Relaxed structures from a DFT study of the aqueous cleavage of the Al-F bond of AlF2(H2O)3-F by HF; 3 further explicit waters

They can include metastable forms and fragments. Learned potentials proposed many of the starting structures.

The reactants' complex (1 Al, 4 F, 13 H and 6 O atoms, singlet), relaxed in B3LYP-D4 in a continuum of water:
24
pbc="F F F"
O 1.996 0.179 -1.475
Al 0.534 1.098 -0.519
O -0.834 2.001 0.551
O 1.949 2.179 0.436
F 0.559 2.394 -1.699
F -0.711 0.13 -1.37
F 0.769 -0.054 0.812
F 1.789 -2.475 -1.442
O -0.564 -2.443 -1.142
O -0.965 -1.894 1.509
O -2.567 0.368 1.705
H 2.135 0.459 -2.393
H 1.983 -0.813 -1.479
H -1.528 1.408 0.978
H -1.31 2.717 0.103
H 2.032 2.046 1.394
H 1.935 3.139 0.289
H 0.725 -2.516 -1.294
H -0.755 -2.52 -0.175
H -0.723 -1.473 -1.314
H -0.222 -1.256 1.364
H -0.728 -2.416 2.29
H -2.123 -0.513 1.685
H -3.378 0.257 1.185

The products' complex (1 Al, 4 F, 13 H and 6 O atoms, singlet), relaxed in B3LYP-D4 in a continuum of water:
24
pbc="F F F"
O 0.713 2.378 -0.45
Al -0.579 1.206 -1.333
O 1.796 1.085 1.619
O -1.924 -0.012 -2.028
F 0.697 0.15 -1.864
F -1.348 1.037 0.205
F 0.23 -2.384 1.002
F -1.006 2.429 -2.446
O -1.924 -2.266 -0.688
O 1.987 -1.118 0.062
O -0.475 -0.107 2.503
H 1.405 2.766 -1.009
H 1.175 1.981 0.347
H 1.023 0.715 2.124
H 2.401 1.477 2.267
H -1.883 -0.222 -2.975
H -1.963 -0.895 -1.535
H 1.063 -1.811 0.561
H -1.164 -2.306 -0.064
H -2.713 -2.364 -0.132
H 2.108 -0.345 0.673
H 1.597 -0.712 -0.751
H -0.282 -1.003 2.163
H -0.934 0.321 1.749

An intermediate (1 Al, 4 F, 13 H and 6 O atoms, singlet), relaxed in B3LYP-D4 in a continuum of water:
24
pbc="F F F"
O 0.882 2.868 0.803
Al 1.34 -0.02 -1.612
O -2.419 1.004 -0.322
O -0.933 1.336 1.731
F 1.848 1.669 -1.336
F 1.904 -0.524 -0.035
F -0.326 0.443 -1.843
F 2.389 -0.271 -2.952
O -1.185 -2.508 -0.083
O 0.66 -1.88 -1.892
O 0.142 -1.014 1.861
H 1.614 3.003 1.425
H 0.915 -0.894 1.256
H -0.055 -2.158 -1.244
H -3.003 0.233 -0.248
H -0.181 1.96 1.384
H 1.283 2.434 0.006
H -1.591 1.212 0.948
H -0.841 -2.028 0.703
H -2.033 -2.084 -0.288
H 1.327 -2.585 -1.879
H -1.714 0.744 -0.962
H -0.511 0.422 1.879
H 0.489 -1.361 2.698

A reactant or product on its own (1 F, 7 H and 3 O atoms, singlet), relaxed in B3LYP-D4 in a continuum of water:
11
pbc="F F F"
F 0.732 1.418 1.36
O -0.824 -0.421 1.579
O 1.264 0.714 -1.298
O -0.647 -1.248 -0.962
H 0.056 0.663 1.487
H -1.729 -0.123 1.765
H -0.846 -0.813 0.659
H 1.161 1.102 -0.405
H 1.011 1.422 -1.91
H -0.237 -2.119 -1.075
H 0.058 -0.595 -1.199
